Relaxed structures from a DFT study of the bcc Mo(110) / about 10 Å of melt-quenched Ti2ON / bcc Mo(110) junction

They can include metastable forms and reference structures, such as a clean host or a free molecule. Learned potentials proposed many of the starting structures, and made any amorphous part.

The stack (Mo120N19O19Ti38), relaxed in r2SCAN under constraints:
196
Lattice="8.9118 0 0 -4.4559 9.4524 0 0 0 44" pbc="T T F"
Mo 2.228 0 6.5
Mo 6.684 0 6.5
Mo 0 1.575 6.5
Mo 4.456 1.575 6.5
Mo 2.228 3.151 6.5
Mo 6.684 3.151 6.5
Mo 0 4.726 6.5
Mo 4.456 4.726 6.5
Mo -2.228 6.302 6.5
Mo 2.228 6.302 6.5
Mo 0 7.877 6.5
Mo 4.456 7.877 6.5
Mo 0 0 8.728
Mo 4.456 0 8.728
Mo 2.228 1.575 8.728
Mo 6.684 1.575 8.728
Mo 0 3.151 8.728
Mo 4.456 3.151 8.728
Mo -2.228 4.726 8.728
Mo 2.228 4.726 8.728
Mo 0 6.302 8.728
Mo 4.456 6.302 8.728
Mo -2.228 7.877 8.728
Mo 2.228 7.877 8.728
Mo 4.457 1.575 10.942
Mo 2.23 3.155 10.947
Mo 2.236 0 10.958
Mo 6.677 0.003 10.954
Mo 0.011 1.581 10.951
Mo 6.684 3.157 10.957
Mo -0.005 4.731 10.958
Mo 4.453 4.728 10.967
Mo -2.24 6.303 10.958
Mo 2.236 6.305 10.97
Mo 0.004 7.875 10.971
Mo 4.457 7.879 10.954
Mo 6.674 1.579 13.148
Mo 0.013 0.001 13.156
Mo 2.291 1.572 13.176
Mo 0.019 3.156 13.16
Mo 4.454 3.156 13.194
Mo 2.219 4.717 13.176
Mo 6.67 4.729 13.197
Mo -0.023 6.298 13.172
Mo 4.464 6.325 13.239
Mo -2.238 7.861 13.207
Mo 2.262 7.884 13.198
Mo 0.013 9.439 13.198
Mo 0.03 1.559 15.245
Mo -2.309 9.386 15.323
Mo 6.803 0.021 15.36
Mo 2.253 3.129 15.439
Mo 6.725 3.248 15.378
Mo 0.074 4.754 15.438
Mo 4.336 4.8 15.412
Mo 2.133 6.353 15.363
Mo 0.045 7.928 15.447
Mo 4.57 1.538 15.456
Mo -2.14 6.261 15.51
Mo 4.436 7.885 15.634
N 5.897 4.707 16.719
N -0.805 9.413 16.698
N 3.458 6.281 16.924
Ti 7.644 1.761 17.547
O 2.617 3.214 17.585
Ti 2.343 1.254 17.713
Ti 4.818 3.189 17.737
Ti 1.667 4.82 17.738
Ti 5.202 0.252 17.846
Ti -1.322 4.578 17.847
Ti -1.357 7.782 17.936
Ti 5.106 6.165 18.062
Ti 2.613 7.584 18.291
O 0.491 1.699 18.529
O 7.055 0.179 18.654
N 6.623 2.972 18.815
O 4.129 1.593 18.853
O 0.302 4.154 18.972
O 4.433 4.626 19.129
N -1.88 6.049 19.085
N -2.301 9.108 19.068
O 1.885 6.001 19.258
Ti -4.245 9.354 19.259
N 4.236 7.417 19.658
Ti 6.615 1.35 20.326
Ti 6.153 4.381 20.262
Ti -0.037 5.71 20.279
Ti 3.232 0.767 20.405
Ti -2.577 7.433 20.425
Ti 0.172 2.8 20.487
Ti 3.512 5.738 20.531
N 8.523 0.759 20.994
Ti 0.597 8.378 21.216
O 1.989 1.982 21.336
N 4.999 0.97 21.477
N 7.186 2.967 21.461
Ti 3.555 8.22 21.484
O 4.375 4.11 21.622
O -1.781 5.718 21.617
N 0.803 4.435 21.697
N -1.476 8.738 21.751
Ti 1.246 0.193 22.33
Ti 2.568 3.564 22.44
Ti 5.435 2.616 22.542
N 3.467 6.49 22.518
Ti 5.306 5.738 22.634
Ti 7.811 1.507 22.836
Ti -0.893 4.222 22.87
Ti 1.461 6.047 22.916
Ti -1.183 7.116 22.953
N 0.752 7.968 23.18
Ti 4.174 0.282 23.268
O 3.839 9.07 23.285
O 3.796 2.481 23.73
N -2.888 7.183 23.912
O 6.121 1.314 23.99
O 5.941 4.21 23.965
O 2.037 0.703 24.098
N 2.274 4.561 24.083
N -0.291 2.819 24.155
N -0.302 5.716 24.177
Ti 4.058 7.35 24.283
Ti 3.954 4.195 25.049
Ti 2.451 9.404 25.249
Ti 0.652 4.248 25.26
Ti 0.354 7.333 25.293
Ti 0.44 1.403 25.392
Ti 6.799 2.777 25.365
Ti -2.181 5.753 25.362
O 2.368 7.421 25.381
Ti -2.309 8.547 25.385
O -0.273 9.262 25.362
Ti 3.363 1.597 25.512
O 4.592 5.894 25.545
O 4.538 8.897 25.575
N 1.701 2.664 26.302
Mo 6.831 1.135 27.625
Mo 4.691 2.732 27.636
Mo 2.417 4.125 27.637
Mo 4.608 5.812 27.59
Mo 2.305 7.358 27.552
Mo 0.096 9.059 27.562
Mo 0.079 2.698 27.724
Mo 6.868 4.26 27.651
Mo 0.175 5.816 27.681
Mo -2.047 7.359 27.705
Mo 4.584 8.942 27.655
Mo 2.299 1.093 27.77
Mo 4.589 1.084 29.849
Mo 2.395 5.838 29.843
Mo 0.162 7.405 29.849
Mo 4.585 7.389 29.841
Mo 2.351 8.967 29.823
Mo 0.129 1.088 29.885
Mo 2.372 2.709 29.908
Mo 6.822 2.674 29.89
Mo 4.612 4.246 29.859
Mo 0.157 4.259 29.885
Mo -2.091 5.82 29.869
Mo -2.088 8.957 29.907
Mo 2.368 1.091 32.103
Mo 6.822 1.093 32.09
Mo 0.142 2.677 32.101
Mo 4.596 2.674 32.098
Mo 6.826 4.243 32.094
Mo 2.38 4.253 32.097
Mo 0.145 5.834 32.093
Mo 4.597 5.823 32.096
Mo -2.09 7.393 32.092
Mo 2.369 7.395 32.078
Mo 0.149 8.977 32.09
Mo 4.579 8.969 32.095
Mo 0.14 1.098 34.325
Mo 4.596 1.098 34.325
Mo 2.368 2.674 34.325
Mo 6.824 2.674 34.325
Mo 0.14 4.249 34.325
Mo 4.596 4.249 34.325
Mo -2.087 5.824 34.325
Mo 2.368 5.824 34.325
Mo 0.14 7.4 34.325
Mo 4.596 7.4 34.325
Mo -2.087 8.975 34.325
Mo 2.368 8.975 34.325
Mo 2.368 1.098 36.553
Mo 6.824 1.098 36.553
Mo 0.14 2.674 36.553
Mo 4.596 2.674 36.553
Mo 2.368 4.249 36.553
Mo 6.824 4.249 36.553
Mo 0.14 5.824 36.553
Mo 4.596 5.824 36.553
Mo -2.087 7.4 36.553
Mo 2.368 7.4 36.553
Mo 0.14 8.975 36.553
Mo 4.596 8.975 36.553

The stack (Mo120N19O19Ti38), relaxed in r2SCAN under constraints:
196
Lattice="8.9118 0 0 -4.4559 9.4524 0 0 0 44" pbc="T T F"
Mo 2.228 0 6.5
Mo 6.684 0 6.5
Mo 0 1.575 6.5
Mo 4.456 1.575 6.5
Mo 2.228 3.151 6.5
Mo 6.684 3.151 6.5
Mo 0 4.726 6.5
Mo 4.456 4.726 6.5
Mo -2.228 6.302 6.5
Mo 2.228 6.302 6.5
Mo 0 7.877 6.5
Mo 4.456 7.877 6.5
Mo 0 0 8.728
Mo 4.456 0 8.728
Mo 2.228 1.575 8.728
Mo 6.684 1.575 8.728
Mo 0 3.151 8.728
Mo 4.456 3.151 8.728
Mo -2.228 4.726 8.728
Mo 2.228 4.726 8.728
Mo 0 6.302 8.728
Mo 4.456 6.302 8.728
Mo -2.228 7.877 8.728
Mo 2.228 7.877 8.728
Mo 6.685 0.003 10.948
Mo 0.004 1.582 10.949
Mo 4.453 7.869 10.949
Mo 2.228 -0.001 10.954
Mo 4.463 1.58 10.959
Mo 2.235 3.152 10.969
Mo 6.677 3.151 10.973
Mo -0.006 4.726 10.96
Mo 4.456 4.717 10.973
Mo -2.227 6.297 10.961
Mo 2.225 6.293 10.958
Mo -0.003 7.879 10.954
Mo 2.263 1.582 13.149
Mo 4.457 0.025 13.172
Mo 6.692 1.596 13.19
Mo 0.009 3.174 13.202
Mo 4.451 3.153 13.25
Mo 2.204 4.724 13.216
Mo 6.681 4.726 13.242
Mo -0.009 6.303 13.178
Mo 4.446 6.288 13.177
Mo -2.232 7.876 13.174
Mo 2.207 7.872 13.158
Mo 4.45 9.432 13.153
Mo 0.166 1.539 15.209
Mo 4.358 7.865 15.318
Mo 6.66 0.049 15.415
Mo 4.378 1.529 15.403
Mo -2.31 6.221 15.386
Mo 2.272 6.331 15.358
Mo 0.02 7.844 15.362
Mo -2.194 9.332 15.431
Mo 6.672 3.079 15.525
Mo 4.425 4.726 15.492
Mo 2.26 3.155 15.561
Mo -0.069 4.841 15.56
N 7.674 1.486 16.634
N 0.657 6.448 16.827
O -3.201 8.109 16.965
Ti 4.257 9.414 17.632
Ti 0.088 2.696 17.652
N 2.115 3.156 17.677
Ti -2.199 4.688 17.654
Ti 4.574 6.554 17.705
Ti 2.629 1.163 17.821
Ti -1.094 7.348 17.772
Ti 1.897 7.817 17.756
Ti 6.148 1.378 17.873
Ti 1.71 5.062 17.878
Ti 4.112 3.411 17.999
N 4.431 1.542 18.779
O -1.521 8.939 18.837
N 0.834 1.183 18.888
O 2.9 6.372 18.977
N 2.476 9.311 19.02
N -1.472 5.867 19.081
O 5.218 7.563 19.345
O 0.968 4.766 19.81
Ti 0.189 9.208 19.772
O 3.515 3.754 19.929
Ti 7.921 1.301 20.095
Ti -1.079 4.016 20.072
Ti 3.494 7.963 20.146
Ti 1.471 2.75 20.402
Ti -2.872 9.338 20.423
Ti -0.017 6.43 20.497
Ti 4.769 2.368 20.607
Ti -2.696 6.535 20.717
Ti 2.724 5.356 20.882
O 2.899 1.427 21.077
O -1.183 8.015 21.066
N 6.714 2.613 21.167
N 0.434 1.26 21.479
O 4.637 5.474 21.478
O 5.158 0.31 21.648
N -1.322 5.298 21.69
N -3.724 8.11 21.801
O 1.983 3.843 22.047
N 1.242 6.345 22.119
Ti 1.845 8.136 22.321
Ti 6.05 4.216 22.464
O 4.531 2.84 22.599
Ti -0.794 2.284 22.662
Ti 0.345 4.789 22.74
Ti -0.871 8.695 22.943
Ti 2.701 2.227 23.04
Ti 4.432 6.87 22.977
Ti 0.672 0.221 23.257
Ti 5.7 1.342 23.29
O 7.487 0.447 23.361
O 5.251 5.329 23.93
O -1.489 7.147 23.946
N 0.667 2.256 24.028
N 0.848 8.777 24.089
N 2.533 0.438 24.198
N 6.687 3.113 24.153
O 4.658 8.136 24.506
O 2.973 3.517 24.58
N 0.11 5.013 24.73
Ti -1.964 5.423 25.025
Ti 0.248 7.05 25.111
Ti 2.722 8.681 25.082
Ti 4.831 3.371 25.229
Ti 4.265 0.475 25.446
Ti -0.546 3.128 25.36
Ti -2.455 8.269 25.437
Ti 1.969 4.86 25.498
O 2.22 6.783 25.479
Ti 1.972 1.914 25.577
N 7.839 0.475 26.416
O 5.523 4.91 26.379
N -1.253 6.708 26.437
Mo 6.238 0.458 27.734
Mo -0.346 1.924 27.712
Mo 4.14 1.984 27.734
Mo 6.407 3.604 27.742
Mo -0.305 5.156 27.674
Mo 1.967 6.743 27.659
Mo -0.35 8.232 27.663
Mo 4.119 8.397 27.746
Mo 1.98 0.389 27.794
Mo 1.864 3.554 27.785
Mo 4.022 5.124 27.84
Mo -2.733 6.696 27.823
Mo 8.559 0.4 29.95
Mo -0.35 6.707 29.932
Mo 1.858 8.29 29.933
Mo 4.095 0.415 29.99
Mo 1.866 1.991 29.982
Mo 6.345 1.974 29.965
Mo -0.353 3.571 29.971
Mo 4.113 3.57 29.959
Mo 6.338 5.12 29.957
Mo 1.838 5.155 29.964
Mo 4.063 6.708 29.985
Mo -2.583 8.273 29.958
Mo 1.854 0.42 32.193
Mo 6.325 0.414 32.186
Mo -0.364 1.991 32.2
Mo 4.093 1.982 32.197
Mo 1.874 3.567 32.187
Mo 6.313 3.558 32.198
Mo -0.368 5.136 32.183
Mo 4.086 5.139 32.182
Mo -2.592 6.716 32.191
Mo 1.849 6.716 32.189
Mo -0.365 8.289 32.185
Mo 4.088 8.293 32.188
Mo 4.087 0.41 34.421
Mo 8.543 0.41 34.421
Mo 1.859 1.985 34.421
Mo 6.315 1.985 34.421
Mo -0.369 3.561 34.421
Mo 4.087 3.561 34.421
Mo 1.859 5.136 34.421
Mo 6.315 5.136 34.421
Mo -0.369 6.712 34.421
Mo 4.087 6.712 34.421
Mo -2.597 8.287 34.421
Mo 1.859 8.287 34.421
Mo 1.859 0.41 36.649
Mo 6.315 0.41 36.649
Mo -0.369 1.985 36.649
Mo 4.087 1.985 36.649
Mo 1.859 3.561 36.649
Mo 6.315 3.561 36.649
Mo -0.369 5.136 36.649
Mo 4.087 5.136 36.649
Mo -2.597 6.712 36.649
Mo 1.859 6.712 36.649
Mo -0.369 8.287 36.649
Mo 4.087 8.287 36.649

The stack (Mo120N19O19Ti38), relaxed in r2SCAN under constraints:
196
Lattice="8.9118 0 0 -4.4559 9.4524 0 0 0 44" pbc="T T F"
Mo 2.228 0 6.5
Mo 6.684 0 6.5
Mo 0 1.575 6.5
Mo 4.456 1.575 6.5
Mo 2.228 3.151 6.5
Mo 6.684 3.151 6.5
Mo 0 4.726 6.5
Mo 4.456 4.726 6.5
Mo -2.228 6.302 6.5
Mo 2.228 6.302 6.5
Mo 0 7.877 6.5
Mo 4.456 7.877 6.5
Mo 0 0 8.728
Mo 4.456 0 8.728
Mo 2.228 1.575 8.728
Mo 6.684 1.575 8.728
Mo 0 3.151 8.728
Mo 4.456 3.151 8.728
Mo -2.228 4.726 8.728
Mo 2.228 4.726 8.728
Mo 0 6.302 8.728
Mo 4.456 6.302 8.728
Mo -2.228 7.877 8.728
Mo 2.228 7.877 8.728
Mo 2.227 0.004 10.951
Mo 6.677 0.001 10.955
Mo -0.004 1.576 10.958
Mo 4.459 1.575 10.964
Mo 2.23 3.156 10.969
Mo 6.687 3.15 10.968
Mo 0.005 4.723 10.968
Mo 4.461 4.721 10.956
Mo -2.229 6.296 10.957
Mo 2.23 6.299 10.954
Mo 0 7.87 10.956
Mo 4.448 7.87 10.951
Mo -2.25 7.871 13.139
Mo 4.436 0.011 13.152
Mo 8.903 0.011 13.158
Mo 2.228 1.573 13.199
Mo 6.688 1.583 13.216
Mo 0.012 3.159 13.215
Mo 4.464 3.163 13.21
Mo 2.256 4.727 13.211
Mo 6.685 4.706 13.186
Mo 0.033 6.29 13.174
Mo 4.431 6.294 13.189
Mo 2.218 7.873 13.181
Mo -2.21 6.336 15.326
Mo -0.068 7.846 15.3
Mo 4.467 7.827 15.294
Mo 2.227 0.048 15.354
Mo -0.006 1.495 15.384
Mo 4.409 1.586 15.369
Mo 0.045 4.676 15.384
Mo 4.507 4.736 15.431
Mo 2.164 9.406 15.368
Mo 6.761 3.137 15.471
Mo 2.24 3.207 15.478
Mo 2.227 6.324 15.589
O 1.156 0.685 17.208
O 4.606 1.58 17.337
Ti -1.923 5.015 17.531
Ti 3.95 9.146 17.537
O 1.971 9.262 17.512
Ti 4.518 6.323 17.731
N 2.369 6.497 17.697
Ti 0.841 7.758 17.712
Ti -2.157 8.113 17.704
Ti -0.151 2.679 17.813
O 6.628 3.033 17.806
Ti 4.665 3.498 17.821
Ti 1.988 4.469 17.898
Ti 2.79 1.543 18.049
Ti 5.937 1.256 18.711
O -0.376 4.527 18.742
O 8.045 1.117 18.929
N -2.586 6.479 18.859
O 3.845 4.864 18.981
N 1.534 2.813 19.166
O -2.157 9.346 19.344
N 4.164 2.033 19.711
Ti -0.786 6.201 19.73
Ti 2.646 6.564 19.704
O 0.82 7.31 19.723
Ti -0.378 8.9 20.266
Ti 2.99 3.807 20.438
Ti -3.259 7.73 20.386
O 6.007 0.233 20.477
Ti 0.017 3.607 20.558
Ti 1.985 1.409 20.743
Ti 7.953 0.867 20.851
Ti 5.274 1.928 21.404
N 7.3 2.665 21.351
N 2.753 5.623 21.413
N -0.597 5.299 21.51
N 3.831 8.35 21.564
N 1.498 3.232 21.819
O -2.211 8.974 21.789
N 5.809 6.302 21.924
O 4.599 3.666 21.963
O 0.105 8.138 22.105
Ti 6.551 4.301 22.274
Ti 1.961 8.645 22.401
Ti 3.938 6.61 22.525
Ti -1.371 6.877 22.533
Ti 1.231 5.325 22.687
Ti -3.752 9.382 22.9
Ti 3.628 0.186 23.119
O 5.441 0.966 23.116
Ti 3.045 2.978 23.062
Ti 0.313 2.495 23.289
N 2.232 7.162 23.655
O -0.273 5.979 23.979
N 2.074 1.301 24.089
N 6.806 3.892 24.108
N 1.983 4.348 24.163
O -1.94 7.989 24.231
O 4.472 5.909 24.42
O 4.284 8.671 24.448
O 4.263 3.034 24.594
Ti -0.591 4.419 25.224
Ti 2.352 8.579 25.245
Ti 5.372 1.562 25.282
Ti 2.643 5.85 25.267
N 0.286 9.149 25.292
Ti 5.373 4.464 25.421
Ti 0.205 0.877 25.521
N 0.386 2.814 25.505
Ti -0.364 7.23 25.478
N 7.171 1.049 25.61
Ti 2.445 2.921 25.597
Ti 5.319 7.367 25.563
Ti 2.804 0.067 25.654
N -2.284 5.917 26.335
N 1.433 7.173 26.393
Mo 7.182 1.214 27.645
Mo 0.518 9.02 27.649
Mo 0.456 2.837 27.659
Mo 0.646 5.886 27.745
Mo 5.01 2.786 27.8
Mo -1.681 4.436 27.776
Mo 2.811 4.355 27.82
Mo 4.963 5.912 27.836
Mo -1.702 7.453 27.792
Mo 2.921 7.487 27.792
Mo -3.864 9.075 27.82
Mo 2.757 1.245 27.864
Mo 0.524 1.196 29.984
Mo 5.021 1.173 29.962
Mo 7.24 2.745 30.002
Mo 2.757 2.76 30.006
Mo 0.543 4.32 30.013
Mo 5.019 4.33 30.015
Mo -1.656 5.891 30.026
Mo 2.77 5.909 30.007
Mo 0.557 7.487 29.971
Mo 5.044 7.488 30.024
Mo -1.652 9.07 30.026
Mo 2.765 9.057 29.969
Mo 2.778 1.182 32.217
Mo 7.232 1.186 32.217
Mo 0.55 2.76 32.228
Mo 5.004 2.754 32.228
Mo -1.674 4.33 32.229
Mo 2.787 4.334 32.23
Mo 0.557 5.907 32.231
Mo 5.01 5.911 32.225
Mo -1.662 7.485 32.23
Mo 2.782 7.49 32.215
Mo -3.909 9.067 32.226
Mo 0.562 9.061 32.225
Mo 0.553 1.182 34.457
Mo 5.009 1.182 34.457
Mo 2.781 2.757 34.457
Mo 7.237 2.757 34.457
Mo 0.553 4.333 34.457
Mo 5.009 4.333 34.457
Mo -1.675 5.908 34.457
Mo 2.781 5.908 34.457
Mo 0.553 7.484 34.457
Mo 5.009 7.484 34.457
Mo -1.675 9.059 34.457
Mo 2.781 9.059 34.457
Mo 2.781 1.182 36.685
Mo 7.237 1.182 36.685
Mo 0.553 2.757 36.685
Mo 5.009 2.757 36.685
Mo -1.675 4.333 36.685
Mo 2.781 4.333 36.685
Mo 0.553 5.908 36.685
Mo 5.009 5.908 36.685
Mo -1.675 7.484 36.685
Mo 2.781 7.484 36.685
Mo -3.903 9.059 36.685
Mo 0.553 9.059 36.685

The stack (Mo120N19O19Ti38, net moment 1.1 μB), relaxed in r2SCAN under constraints:
196
Lattice="8.9118 0 0 -4.4559 9.4524 0 0 0 44" pbc="T T F"
Mo 2.228 0 6.5
Mo 6.684 0 6.5
Mo 0 1.575 6.5
Mo 4.456 1.575 6.5
Mo 2.228 3.151 6.5
Mo 6.684 3.151 6.5
Mo 0 4.726 6.5
Mo 4.456 4.726 6.5
Mo -2.228 6.302 6.5
Mo 2.228 6.302 6.5
Mo 0 7.877 6.5
Mo 4.456 7.877 6.5
Mo 0 0 8.728
Mo 4.456 0 8.728
Mo 2.228 1.575 8.728
Mo 6.684 1.575 8.728
Mo 0 3.151 8.728
Mo 4.456 3.151 8.728
Mo -2.228 4.726 8.728
Mo 2.228 4.726 8.728
Mo 0 6.302 8.728
Mo 4.456 6.302 8.728
Mo -2.228 7.877 8.728
Mo 2.228 7.877 8.728
Mo 4.458 1.574 10.942
Mo 2.23 3.154 10.947
Mo 2.236 0 10.958
Mo 6.677 0.002 10.954
Mo 0.011 1.58 10.952
Mo 6.684 3.157 10.957
Mo -0.005 4.73 10.957
Mo 4.453 4.728 10.968
Mo -2.24 6.302 10.958
Mo 2.236 6.304 10.97
Mo 0.004 7.875 10.971
Mo 4.457 7.878 10.954
Mo 6.674 1.578 13.147
Mo 0.013 -0.001 13.156
Mo 2.291 1.571 13.176
Mo 0.019 3.156 13.161
Mo 4.454 3.154 13.194
Mo 2.22 4.717 13.175
Mo 6.67 4.728 13.197
Mo -0.023 6.297 13.172
Mo 4.464 6.325 13.24
Mo -2.238 7.86 13.207
Mo 2.262 7.882 13.198
Mo 0.013 9.438 13.199
Mo 0.03 1.557 15.244
Mo -2.31 9.384 15.323
Mo 6.801 0.017 15.36
Mo 2.253 3.127 15.439
Mo 6.725 3.245 15.377
Mo 0.073 4.752 15.437
Mo 4.336 4.797 15.412
Mo 2.134 6.351 15.362
Mo 0.045 7.925 15.448
Mo 4.571 1.535 15.458
Mo -2.142 6.258 15.511
Mo 4.436 7.883 15.636
N 5.896 4.704 16.719
N -0.808 9.411 16.699
N 3.456 6.277 16.924
Ti 7.63 1.754 17.545
O 2.614 3.21 17.583
Ti 2.337 1.253 17.714
Ti 4.818 3.183 17.739
Ti 1.673 4.819 17.737
Ti -1.321 4.576 17.844
Ti 5.195 0.243 17.853
Ti -1.368 7.779 17.934
Ti 5.101 6.159 18.067
Ti 2.61 7.581 18.291
O 0.484 1.694 18.517
O 7.051 0.174 18.658
N 6.626 2.971 18.819
O 4.125 1.593 18.855
O 0.303 4.157 18.968
O 4.434 4.618 19.132
N -1.881 6.046 19.086
N -2.307 9.107 19.07
O 1.89 5.997 19.262
Ti -4.251 9.351 19.258
N 4.236 7.41 19.655
Ti 6.617 1.348 20.328
Ti 6.157 4.38 20.263
Ti -0.037 5.714 20.279
Ti 3.232 0.76 20.402
Ti -2.58 7.429 20.426
Ti 0.166 2.812 20.486
Ti 3.513 5.725 20.54
N 8.519 0.758 20.994
Ti 0.597 8.379 21.217
O 1.986 1.986 21.322
N 5.002 0.972 21.482
N 7.188 2.966 21.464
Ti 3.555 8.213 21.481
O 4.409 4.113 21.63
O -1.781 5.719 21.62
N 0.791 4.453 21.695
N -1.474 8.738 21.75
Ti 1.241 0.193 22.331
Ti 2.561 3.557 22.426
Ti 5.442 2.617 22.545
N 3.466 6.488 22.523
Ti 5.309 5.745 22.639
Ti 7.821 1.506 22.84
Ti -0.897 4.225 22.878
Ti 1.455 6.051 22.923
Ti -1.183 7.12 22.954
N 0.749 7.97 23.184
Ti 4.173 0.287 23.27
O 3.841 9.068 23.282
O 3.809 2.485 23.735
N -2.888 7.19 23.914
O 6.13 1.318 23.993
O 5.954 4.214 23.967
O 2.044 0.707 24.102
N 2.275 4.565 24.083
N -0.287 2.821 24.158
N -0.303 5.719 24.181
Ti 4.058 7.353 24.29
Ti 3.954 4.196 25.044
Ti 0.661 4.249 25.259
Ti 0.352 7.336 25.298
Ti 2.448 9.407 25.258
Ti 0.443 1.406 25.397
Ti 6.806 2.781 25.369
Ti -2.178 5.757 25.365
O 2.365 7.424 25.383
Ti -2.308 8.551 25.389
O -0.266 9.267 25.365
Ti 3.364 1.601 25.514
O 4.595 5.894 25.546
O 4.537 8.901 25.578
N 1.702 2.667 26.307
Mo 6.831 1.138 27.629
Mo 4.691 2.735 27.639
Mo 2.417 4.129 27.639
Mo 4.609 5.815 27.591
Mo 2.305 7.359 27.555
Mo 0.095 9.062 27.565
Mo 0.079 2.7 27.728
Mo 6.869 4.262 27.655
Mo 0.174 5.818 27.685
Mo -2.046 7.362 27.708
Mo 4.584 8.944 27.659
Mo 2.3 1.095 27.773
Mo 2.396 5.84 29.846
Mo 4.586 7.39 29.843
Mo 2.352 8.969 29.825
Mo 0.129 1.09 29.888
Mo 4.59 1.086 29.853
Mo 2.373 2.71 29.91
Mo 6.823 2.675 29.893
Mo 4.612 4.248 29.861
Mo 0.158 4.261 29.887
Mo -2.091 5.822 29.871
Mo 0.163 7.407 29.852
Mo -2.087 8.959 29.908
Mo 2.368 1.092 32.104
Mo 6.822 1.093 32.091
Mo 0.142 2.678 32.102
Mo 4.596 2.675 32.1
Mo 6.826 4.244 32.094
Mo 2.38 4.253 32.098
Mo 0.146 5.834 32.094
Mo 4.597 5.824 32.096
Mo -2.09 7.394 32.092
Mo 2.37 7.397 32.079
Mo 0.149 8.978 32.091
Mo 4.58 8.97 32.096
Mo 0.14 1.098 34.325
Mo 4.596 1.098 34.325
Mo 2.368 2.674 34.325
Mo 6.824 2.674 34.325
Mo 0.14 4.249 34.325
Mo 4.596 4.249 34.325
Mo -2.087 5.824 34.325
Mo 2.368 5.824 34.325
Mo 0.14 7.4 34.325
Mo 4.596 7.4 34.325
Mo -2.087 8.975 34.325
Mo 2.368 8.975 34.325
Mo 2.368 1.098 36.553
Mo 6.824 1.098 36.553
Mo 0.14 2.674 36.553
Mo 4.596 2.674 36.553
Mo 2.368 4.249 36.553
Mo 6.824 4.249 36.553
Mo 0.14 5.824 36.553
Mo 4.596 5.824 36.553
Mo -2.087 7.4 36.553
Mo 2.368 7.4 36.553
Mo 0.14 8.975 36.553
Mo 4.596 8.975 36.553
